Relaxed surfaces of Ag3AsSe3 (R3c)

Miller indices refer to the conventional cell with roughly a = 11.3 Å, c = 8.8 Å. A slab's termination, or an adsorbate's site, needn't be the most stable one. Unless it was free, the lattice is the bulk crystal's, which may come from another functional.

A (10-11) slab (12 Ag, 4 As and 12 Se atoms), relaxed in r2SCAN with the first 10 atoms held:
28
Lattice="7.2195 0 0 -1.7529 7.0035 0 0 0 26.5754" pbc="T T F"
As 1.819 2.33 11.07
Ag 5.603 3.985 11.267
Ag 5.928 0.345 11.675
Se 3.387 1.237 12.572
Se 0.378 3.349 12.742
Ag 0.566 5.918 12.701
Se 5.244 6.481 13.834
As 3.675 4.709 14.387
Ag 6.115 1.779 14.584
Ag 2.505 1.21 14.992
Se 1.24 1.731 6.958
As 5.401 6.894 7.74
Ag 0.287 3.655 8.321
Ag 3.342 1.8 8.407
Se 5.723 1.207 9.235
Se -0.451 5.794 9.432
Ag 2.059 6.394 9.899
Se 3.272 4.05 10.229
Se 2.124 5.782 15.814
Ag 0.724 3.574 15.899
Se 5.216 3.707 16.031
Ag 4.471 1.543 17.224
Se 1.761 1.703 17.45
As -1.353 6.673 17.735
Ag 2.199 6.141 18.571
Ag -0.627 3.143 18.699
Se 5.989 0.642 19.239
Se -0.118 5.517 19.437

A (0001) slab (24 Ag, 8 As and 24 Se atoms), relaxed in r2SCAN with the first 21 atoms held:
56
Lattice="11.3821 0 0 5.691 9.8572 0 0 0 26.0437" pbc="T T F"
Ag 3.726 0.731 11.285
Ag 8.887 2.861 11.285
Ag 4.461 6.265 11.285
Se 11.236 4.452 11.37
Se 13.291 7.505 11.37
Se 9.619 7.758 11.37
As 0 0 11.684
Ag 13.347 4.016 12.78
Ag 8.187 6.147 12.78
Ag 12.612 9.551 12.78
Se 9.473 0.934 12.865
Se 1.763 1.186 12.865
Se 5.837 7.737 12.865
As 5.691 3.286 13.179
Ag 10.152 2.98 14.275
Ag 15.108 7.302 14.275
Ag 8.887 9.433 14.275
Se 5.545 1.166 14.359
Se 7.6 4.219 14.359
Se 3.928 4.472 14.359
As 11.382 6.571 14.674
As 0 0 6.433
Se 9.165 0.069 7.36
Se 1.168 1.885 7.36
Se 6.74 7.903 7.36
Ag 3.228 1.031 8.501
Ag 8.875 2.28 8.501
As 5.691 3.286 8.527
Ag 4.97 6.546 8.501
Se 5.559 1.073 9.524
Ag 11.678 2.846 9.488
Se 7.674 4.278 9.524
Se 3.84 4.507 9.524
Ag 8.008 8.178 9.488
Ag 14.46 8.69 9.488
As 11.382 6.571 10.174
Ag 7.936 1.409 15.507
Ag 2.943 2.28 15.507
Ag 6.194 6.169 15.507
Se 11.51 4.44 15.834
Se 9.473 7.527 15.834
Se 13.164 7.747 15.834
As 0 0 16.21
Ag 9.413 3.636 17.24
Ag 14.909 6.334 17.24
Ag 9.825 9.745 17.24
Se 9.537 0.948 17.462
Se 1.743 1.124 17.462
Se 5.793 7.785 17.462
Ag 13.388 3.886 17.598
Ag 8.053 6.177 17.598
Ag 12.705 9.651 17.598
As 5.691 3.286 17.877
Se 5.475 1.183 19.056
Se 7.62 4.15 19.056
Se 3.978 4.524 19.056
